Relaxed surfaces of HfMo (Pm-3m)

Miller indices refer to the conventional cell with roughly a = 3.3 Å. A slab's termination, or an adsorbate's site, needn't be the most stable one. Unless it was free, the lattice is the bulk crystal's, which may come from another functional.

A (110) slab (7 Hf and 7 Mo atoms), relaxed in r2SCAN:
14
Lattice="3.3102 0 0 0 4.6814 0 0 0 29.0441" pbc="T T F"
Hf 0 0 7.568
Mo 1.655 2.341 7.625
Mo 1.655 0 9.784
Hf 0 2.341 9.868
Hf 0 0 12.164
Mo 1.655 2.341 12.22
Mo 1.655 0 14.522
Hf 0 2.341 14.522
Mo 1.655 2.341 16.824
Hf 0 0 16.88
Hf 0 2.341 19.177
Mo 1.655 0 19.26
Mo 1.655 2.341 21.419
Hf 0 0 21.476

A (100) slab (10 Hf and 10 Mo atoms), relaxed in r2SCAN with the first 8 atoms held:
20
Lattice="3.3102 0 0 0 6.6205 0 0 0 29.8961" pbc="T T F"
Mo 1.655 1.655 12.465
Mo 1.655 4.965 12.465
Hf 0 0 14.12
Hf 0 3.31 14.12
Mo 1.655 1.655 15.776
Mo 1.655 4.965 15.776
Hf 0 0 17.431
Hf 0 3.31 17.431
Hf 0 0 7.608
Hf 0 3.31 7.608
Mo 1.655 1.654 9.056
Mo 1.655 4.966 9.056
Hf 0 0 10.769
Hf 0 3.31 10.769
Mo 1.655 1.816 19.177
Mo 1.655 4.804 19.177
Hf 0 0 20.522
Hf 0 3.31 21.021
Mo 1.655 1.123 22.423
Mo 1.655 5.497 22.423

A (210) slab (22 Hf and 22 Mo atoms), relaxed in r2SCAN:
44
Lattice="3.3102 0 0 0 14.8038 0 0 0 31.2842" pbc="T T F"
Hf 0 0.018 7.712
Mo 1.655 2.134 8.313
Mo 1.655 8.984 8.572
Hf 0 4.333 8.959
Hf 0 11.543 8.978
Mo 1.655 6.821 9.567
Mo 1.655 13.968 9.617
Hf 0 1.428 10.489
Hf 0 8.836 10.725
Mo 1.655 3.678 11.092
Mo 1.655 11.057 11.122
Hf 0 5.861 11.848
Hf 0 13.262 11.869
Mo 1.655 0.685 12.732
Mo 1.655 8.038 12.842
Hf 0 2.951 13.369
Hf 0 10.382 13.469
Mo 1.655 5.153 14.107
Mo 1.655 12.636 14.148
Hf 0 0.017 14.911
Hf 0 7.353 14.927
Mo 1.655 2.221 15.642
Mo 1.655 9.622 15.642
Hf 0 4.424 16.373
Hf 0 11.892 16.358
Mo 1.655 6.609 17.137
Mo 1.655 14.092 17.177
Hf 0 8.863 17.815
Hf 0 1.49 17.915
Mo 1.655 11.207 18.443
Mo 1.655 3.756 18.552
Hf 0 5.983 19.415
Hf 0 13.384 19.436
Mo 1.655 0.763 20.192
Mo 1.655 8.188 20.162
Hf 0 10.409 20.559
Hf 0 3.013 20.795
Mo 1.655 5.277 21.668
Mo 1.655 12.424 21.718
Hf 0 0.108 22.325
Hf 0 7.702 22.306
Mo 1.655 10.261 22.712
Mo 1.655 2.307 22.971
Hf 0 4.423 23.572

A (310) slab (15 Hf and 15 Mo atoms), relaxed in r2SCAN:
30
Lattice="3.3102 0 0 0 10.4679 0 0 0 29.655" pbc="T T F"
Hf 0 4.2 7.61
Mo 1.655 8.741 7.737
Hf 0 0.769 8.467
Mo 1.655 6.439 8.477
Mo 1.655 3.11 9.371
Hf 0 8.31 9.849
Mo 1.655 10.457 10.537
Hf 0 5.182 10.588
Hf 0 2.077 11.542
Mo 1.655 7.226 11.85
Mo 1.655 4.153 12.708
Hf 0 9.466 12.772
Mo 1.655 1.116 13.749
Hf 0 6.233 13.812
Hf 0 3.14 14.828
Mo 1.655 8.374 14.828
Hf 0 0.048 15.843
Mo 1.655 5.165 15.906
Mo 1.655 2.128 16.947
Hf 0 7.283 16.883
Mo 1.655 9.522 17.805
Hf 0 4.204 18.113
Hf 0 1.099 19.067
Mo 1.655 6.292 19.118
Hf 0 8.438 19.806
Mo 1.655 3.171 20.285
Hf 0 5.512 21.188
Mo 1.655 10.309 21.178
Mo 1.655 8.007 21.918
Hf 0 2.081 22.045

A (100) slab (20 Hf and 20 Mo atoms), relaxed in r2SCAN:
40
Lattice="3.3102 0 0 0 13.2409 0 0 0 31.5512" pbc="T T F"
Mo 1.655 8.836 7.579
Mo 1.655 11.025 7.579
Hf 0 6.748 9.113
Hf 0 13.114 9.113
Hf 0 3.31 9.155
Hf 0 9.931 9.54
Mo 1.655 1.659 10.594
Mo 1.655 4.962 10.594
Mo 1.655 8.172 10.887
Mo 1.655 11.689 10.887
Hf 0 3.31 12.296
Hf 0 0.034 12.425
Hf 0 6.587 12.425
Hf 0 9.931 12.647
Mo 1.655 1.675 14.052
Mo 1.655 4.945 14.052
Mo 1.655 8.268 14.22
Mo 1.655 11.593 14.22
Hf 0 3.31 15.64
Hf 0 0 15.776
Hf 0 6.62 15.776
Hf 0 9.931 15.911
Mo 1.655 1.648 17.331
Mo 1.655 4.973 17.331
Mo 1.655 8.295 17.499
Mo 1.655 11.566 17.499
Hf 0 3.31 18.904
Hf 0 6.654 19.127
Hf 0 13.207 19.127
Hf 0 9.931 19.256
Mo 1.655 1.552 20.664
Mo 1.655 5.069 20.664
Mo 1.655 8.279 20.957
Mo 1.655 11.582 20.957
Hf 0 3.31 22.012
Hf 0 0.127 22.439
Hf 0 6.493 22.439
Hf 0 9.931 22.396
Mo 1.655 2.216 23.972
Mo 1.655 4.405 23.972
